Relaxed crystal structures

ZnO (P63/mmc), relaxed in r2SCAN:
{"group": "P6_3/mmc", "cell": {"a": 2.979, "c": 5.129}, "sites": [["Zn", "2a", 0, 0, 0], ["O", "2c", "1/3", "2/3", 0.25]]}

ZnO (P63/mmc), relaxed in r2SCAN:
{"group": "P6_3/mmc", "cell": {"a": 2.935, "c": 5.27}, "sites": [["O", "2a", 0, 0, 0], ["Zn", "2c", "1/3", "2/3", 0.25]]}

ZnO (I-43m), relaxed in r2SCAN:
{"group": "I-43m", "cell": {"a": 6.195}, "sites": [["Zn", "8c", 0.1646, 0.1646, 0.1646], ["O", "8c", 0.8381, 0.8381, 0.8381]]}

ZnO (P6222), relaxed in r2SCAN:
{"group": "P6_222", "cell": {"a": 3.118, "c": 7.557}, "sites": [["Zn", "3c", 0.5, 0, 0], ["O", "3d", 0.5, 0, 0.5]]}

ZnO (Cmmm), relaxed in r2SCAN:
{"group": "Cmmm", "cell": {"a": 9.503, "b": 4.278, "c": 3.141}, "sites": [["Zn", "2c", 0.5, 0, 0.5], ["Zn", "4g", 0.1488, 0, 0], ["O", "2d", 0, 0, 0.5], ["O", "4g", 0.3535, 0, 0]]}

ZnO (I4/mcm), relaxed in r2SCAN:
{"group": "I4/mcm", "cell": {"a": 6.804, "c": 4.384}, "sites": [["Zn", "8h", 0.15, 0.65, 0], ["O", "8h", 0.3515, 0.8515, 0]]}
